Relaxed structures: Fm-3m NaCl(100) on F-43m CuI(110)

10 cells of NaCl(100) on 6 of CuI(110), with [021] along [001]; the film is strained by +2.3% and −3.6% in the plane and +0.5% along its normal. The learned potential PET-MAD placed the film on the substrate, for up to three pairs of terminations. DFT then relaxed up to 6 Å on each side of the interface, with the rest of the substrate held and the rest of the film rigid, and the same atoms of each slab alone.

The interface (70 Cl, 54 Cu, 54 I and 70 Na atoms), relaxed in r2SCAN+rVV10:
248
Lattice="0 11.9703 0 -12.6964 0 0 0 0 50.4" pbc="T T F"
I -10.597 1.431 6.66
I -6.365 1.431 6.66
I -2.132 1.431 6.66
I -10.597 7.417 6.66
I -6.365 7.417 6.66
I -2.132 7.417 6.66
Cu -8.482 0.667 7.852
Cu -4.25 0.667 7.852
Cu -0.018 0.667 7.852
Cu -8.482 6.653 7.852
Cu -4.25 6.653 7.852
Cu -0.018 6.653 7.852
Cu -10.559 2.717 8.843
Cu -6.327 2.717 8.843
Cu -2.095 2.717 8.843
Cu -10.559 8.703 8.843
Cu -6.327 8.703 8.843
Cu -2.095 8.703 8.843
I -12.683 4.346 8.975
I -8.451 4.346 8.975
I -4.219 4.346 8.975
I -12.683 10.332 8.975
I -8.451 10.332 8.975
I -4.219 10.332 8.975
Cu -12.69 5.941 10.976
Cu -8.458 5.941 10.976
Cu -4.226 5.941 10.976
Cu -12.69 11.926 10.976
Cu -8.458 11.926 10.976
Cu -4.226 11.926 10.976
I -10.576 1.448 11.098
I -6.344 1.448 11.098
I -2.112 1.448 11.098
I -10.576 7.434 11.098
I -6.344 7.434 11.098
I -2.112 7.434 11.098
Cu -10.58 2.993 13.172
Cu -6.348 2.993 13.172
Cu -2.116 2.993 13.172
I -8.464 4.489 13.172
I -4.232 4.489 13.172
I 0 4.489 13.172
Cu -10.58 8.978 13.172
Cu -6.348 8.978 13.172
Cu -2.116 8.978 13.172
I -8.464 10.474 13.172
I -4.232 10.474 13.172
I 0 10.474 13.172
Cu -8.464 0 15.288
Cu -4.232 0 15.288
Cu 0 0 15.288
I -10.58 1.496 15.288
I -6.348 1.496 15.288
I -2.116 1.496 15.288
Cu -8.464 5.985 15.288
Cu -4.232 5.985 15.288
Cu 0 5.985 15.288
I -10.58 7.481 15.288
I -6.348 7.481 15.288
I -2.116 7.481 15.288
Cu -10.58 2.993 17.404
Cu -6.348 2.993 17.404
Cu -2.116 2.993 17.404
I -8.464 4.489 17.404
I -4.232 4.489 17.404
I 0 4.489 17.404
Cu -10.58 8.978 17.404
Cu -6.348 8.978 17.404
Cu -2.116 8.978 17.404
I -8.464 10.474 17.404
I -4.232 10.474 17.404
I 0 10.474 17.404
I -10.569 7.39 19.447
I -2.136 7.376 19.436
I -10.577 1.442 19.463
I -6.336 1.447 19.471
I -2.14 1.444 19.47
I -6.35 7.401 19.468
Cu -8.447 5.9 19.586
Cu -4.259 5.875 19.615
Cu -0.003 11.948 19.587
Cu -12.693 5.946 19.683
Cu -8.443 11.936 19.686
Cu -4.226 11.901 19.699
I -0.145 4.272 21.608
Cu -1.97 8.68 21.629
Cu -6.379 8.831 21.61
I -4.173 10.207 21.613
I -12.671 10.349 21.596
I -8.514 10.267 21.62
Cu -10.713 2.779 21.681
Cu -6.554 2.836 21.662
Cu -2.429 2.8 21.663
I -8.594 4.4 21.674
Cu -10.707 8.681 21.655
I -4.383 4.459 21.772
Cu -3.896 0.702 22.313
Cu -8.123 0.772 22.298
Cu -0.12 6.73 22.391
Cu -12.353 0.718 22.625
I -6.013 1.321 23.667
I -10.201 1.363 23.748
I -1.847 1.367 23.725
I -6.594 7.375 23.721
I -10.727 7.283 23.784
I -2.21 7.382 23.787
Cu -4.417 6.036 23.931
Cu -8.6 5.707 23.955
Cl -8.432 4.552 25.999
Cl -4.514 5.539 26.327
Na -5.863 3.166 26.683
Na -9.706 2.035 26.893
Cl -12.183 3.234 26.904
Na -1.985 4.382 26.888
Na -10.966 5.668 26.866
Na -7.109 6.889 26.851
Na -3.28 8.039 26.897
Cl -2.036 10.424 26.922
Na -0.771 0.828 26.974
Cl -3.363 2.051 27.026
Na -12.195 9.18 26.955
Cl -5.807 9.246 27.008
Na -8.392 10.408 27.004
Cl -10.948 11.568 26.99
Na -4.582 11.622 26.993
Cl -7.212 0.863 27.052
Cl -0.759 6.785 27.08
Cl -9.602 8.011 27.107
Cl -5.898 3.288 29.633
Na -7.124 0.847 29.748
Na -3.333 2.035 29.736
Cl -9.662 2.077 29.711
Na -12.221 3.237 29.691
Cl -2.074 4.432 29.736
Cl -10.888 5.599 29.73
Na -4.567 5.613 29.748
Cl -7.089 6.773 29.672
Cl -3.335 7.991 29.72
Na -5.859 9.222 29.73
Na -2.047 10.405 29.693
Na -10.933 11.613 29.722
Cl -0.781 0.845 29.765
Na -8.4 4.437 29.816
Na -0.763 6.816 29.761
Na -9.668 8.03 29.773
Cl -12.21 9.215 29.782
Cl -8.388 10.419 29.801
Cl -4.588 11.617 29.786
Cl -7.125 0.838 32.535
Na -0.777 0.838 32.535
Na -9.665 2.035 32.535
Cl -3.316 2.035 32.535
Cl -12.204 3.232 32.535
Na -5.856 3.232 32.535
Cl -8.395 4.429 32.535
Na -2.047 4.429 32.535
Na -10.934 5.626 32.535
Cl -4.586 5.626 32.535
Na -7.125 6.823 32.535
Cl -0.777 6.823 32.535
Cl -9.665 8.02 32.535
Na -3.316 8.02 32.535
Na -12.204 9.217 32.535
Cl -5.856 9.217 32.535
Na -8.395 10.414 32.535
Cl -2.047 10.414 32.535
Cl -10.934 11.611 32.535
Na -4.586 11.611 32.535
Na -7.125 0.838 35.325
Cl -0.777 0.838 35.325
Cl -9.665 2.035 35.325
Na -3.316 2.035 35.325
Na -12.204 3.232 35.325
Cl -5.856 3.232 35.325
Na -8.395 4.429 35.325
Cl -2.047 4.429 35.325
Cl -10.934 5.626 35.325
Na -4.586 5.626 35.325
Cl -7.125 6.823 35.325
Na -0.777 6.823 35.325
Na -9.665 8.02 35.325
Cl -3.316 8.02 35.325
Cl -12.204 9.217 35.325
Na -5.856 9.217 35.325
Cl -8.395 10.414 35.325
Na -2.047 10.414 35.325
Na -10.934 11.611 35.325
Cl -4.586 11.611 35.325
Cl -7.125 0.838 38.115
Na -0.777 0.838 38.115
Na -9.665 2.035 38.115
Cl -3.316 2.035 38.115
Cl -12.204 3.232 38.115
Na -5.856 3.232 38.115
Cl -8.395 4.429 38.115
Na -2.047 4.429 38.115
Na -10.934 5.626 38.115
Cl -4.586 5.626 38.115
Na -7.125 6.823 38.115
Cl -0.777 6.823 38.115
Cl -9.665 8.02 38.115
Na -3.316 8.02 38.115
Na -12.204 9.217 38.115
Cl -5.856 9.217 38.115
Na -8.395 10.414 38.115
Cl -2.047 10.414 38.115
Cl -10.934 11.611 38.115
Na -4.586 11.611 38.115
Na -7.114 0.842 40.921
Cl -0.775 0.84 40.892
Cl -9.662 2.037 40.892
Na -3.305 2.039 40.921
Na -12.192 3.236 40.921
Cl -5.853 3.234 40.892
Na -8.383 4.433 40.921
Cl -2.044 4.431 40.892
Cl -10.932 5.628 40.892
Na -4.575 5.63 40.921
Cl -7.123 6.825 40.892
Na -0.766 6.827 40.921
Na -9.653 8.024 40.921
Cl -3.314 8.022 40.892
Cl -12.201 9.219 40.892
Na -5.844 9.221 40.921
Cl -8.393 10.416 40.892
Na -2.035 10.418 40.921
Na -10.923 11.615 40.921
Cl -4.584 11.613 40.892
Na -0.772 0.837 43.636
Na -9.66 2.034 43.636
Na -5.851 3.231 43.636
Na -2.042 4.428 43.636
Na -10.929 5.625 43.636
Na -7.12 6.822 43.636
Na -3.312 8.019 43.636
Na -12.199 9.216 43.636
Na -8.39 10.413 43.636
Na -4.581 11.61 43.636
Cl -7.122 0.836 43.746
Cl -3.313 2.033 43.746
Cl -12.2 3.23 43.746
Cl -8.391 4.427 43.746
Cl -4.582 5.624 43.746
Cl -0.773 6.821 43.746
Cl -9.661 8.018 43.746
Cl -5.852 9.215 43.746
Cl -2.043 10.412 43.746
Cl -10.93 11.609 43.746

The strained slab of Fm-3m NaCl(100) alone (70 Cl and 70 Na atoms), relaxed in r2SCAN+rVV10:
140
Lattice="0 11.9703 0 -12.6964 0 0 0 0 30.24" pbc="T T F"
Cl -7.132 0.84 6.703
Cl -3.323 2.036 6.703
Cl -12.212 3.234 6.704
Cl -8.404 4.431 6.718
Cl -4.593 5.628 6.708
Cl -0.785 6.825 6.702
Cl -9.673 8.022 6.704
Cl -5.863 9.218 6.704
Cl -2.054 10.415 6.705
Cl -10.942 11.613 6.704
Na -0.782 0.838 6.816
Na -9.67 2.037 6.814
Na -5.863 3.237 6.814
Na -2.052 4.429 6.814
Na -10.941 5.628 6.815
Na -7.131 6.823 6.816
Na -3.323 8.021 6.814
Na -12.21 9.219 6.816
Na -8.4 10.416 6.815
Na -4.593 11.613 6.817
Na -7.133 0.84 9.514
Na -3.326 2.038 9.514
Na -12.214 3.234 9.516
Na -8.404 4.431 9.527
Na -4.593 5.627 9.52
Na -0.785 6.825 9.515
Na -9.673 8.022 9.514
Na -5.865 9.219 9.515
Na -2.055 10.416 9.515
Na -10.942 11.613 9.516
Cl -0.788 0.841 9.552
Cl -9.676 2.037 9.552
Cl -5.866 3.234 9.552
Cl -2.057 4.432 9.552
Cl -10.946 5.629 9.552
Cl -7.136 6.826 9.553
Cl -3.326 8.023 9.551
Cl -12.214 9.22 9.552
Cl -8.406 10.417 9.551
Cl -4.597 11.614 9.552
Cl -7.138 0.843 12.327
Na -0.79 0.843 12.327
Na -9.677 2.04 12.327
Cl -3.329 2.04 12.327
Cl -12.216 3.237 12.327
Na -5.868 3.237 12.327
Cl -8.407 4.434 12.327
Na -2.059 4.434 12.327
Na -10.947 5.631 12.327
Cl -4.598 5.631 12.327
Na -7.138 6.829 12.327
Cl -0.79 6.829 12.327
Cl -9.677 8.025 12.327
Na -3.329 8.025 12.327
Na -12.216 9.223 12.327
Cl -5.868 9.223 12.327
Na -8.407 10.419 12.327
Cl -2.059 10.419 12.327
Cl -10.947 11.617 12.327
Na -4.598 11.617 12.327
Na -7.138 0.843 15.117
Cl -0.79 0.843 15.117
Cl -9.677 2.04 15.117
Na -3.329 2.04 15.117
Na -12.216 3.237 15.117
Cl -5.868 3.237 15.117
Na -8.407 4.434 15.117
Cl -2.059 4.434 15.117
Cl -10.947 5.631 15.117
Na -4.598 5.631 15.117
Cl -7.138 6.829 15.117
Na -0.79 6.829 15.117
Na -9.677 8.025 15.117
Cl -3.329 8.025 15.117
Cl -12.216 9.223 15.117
Na -5.868 9.223 15.117
Cl -8.407 10.419 15.117
Na -2.059 10.419 15.117
Na -10.947 11.617 15.117
Cl -4.598 11.617 15.117
Cl -7.138 0.843 17.907
Na -0.79 0.843 17.907
Na -9.677 2.04 17.907
Cl -3.329 2.04 17.907
Cl -12.216 3.237 17.907
Na -5.868 3.237 17.907
Cl -8.407 4.434 17.907
Na -2.059 4.434 17.907
Na -10.947 5.631 17.907
Cl -4.598 5.631 17.907
Na -7.138 6.829 17.907
Cl -0.79 6.829 17.907
Cl -9.677 8.025 17.907
Na -3.329 8.025 17.907
Na -12.216 9.223 17.907
Cl -5.868 9.223 17.907
Na -8.407 10.419 17.907
Cl -2.059 10.419 17.907
Cl -10.947 11.617 17.907
Na -4.598 11.617 17.907
Na -7.126 0.847 20.713
Cl -0.787 0.845 20.683
Cl -9.675 2.042 20.683
Na -3.317 2.045 20.713
Na -12.205 3.241 20.713
Cl -5.866 3.24 20.683
Na -8.396 4.439 20.713
Cl -2.057 4.436 20.683
Cl -10.944 5.633 20.683
Na -4.587 5.636 20.713
Cl -7.135 6.83 20.683
Na -0.778 6.833 20.713
Na -9.666 8.03 20.713
Cl -3.326 8.028 20.683
Cl -12.214 9.225 20.683
Na -5.857 9.227 20.713
Cl -8.405 10.422 20.683
Na -2.048 10.424 20.713
Na -10.935 11.621 20.713
Cl -4.596 11.619 20.683
Na -0.785 0.842 23.428
Na -9.672 2.039 23.428
Na -5.863 3.236 23.428
Na -2.054 4.433 23.428
Na -10.942 5.63 23.428
Na -7.133 6.827 23.428
Na -3.324 8.024 23.428
Na -12.212 9.221 23.428
Na -8.403 10.418 23.428
Na -4.594 11.616 23.428
Cl -7.134 0.842 23.538
Cl -3.325 2.039 23.538
Cl -12.213 3.236 23.538
Cl -8.404 4.433 23.538
Cl -4.595 5.63 23.538
Cl -0.786 6.827 23.538
Cl -9.673 8.024 23.538
Cl -5.864 9.221 23.538
Cl -2.056 10.418 23.538
Cl -10.943 11.615 23.538
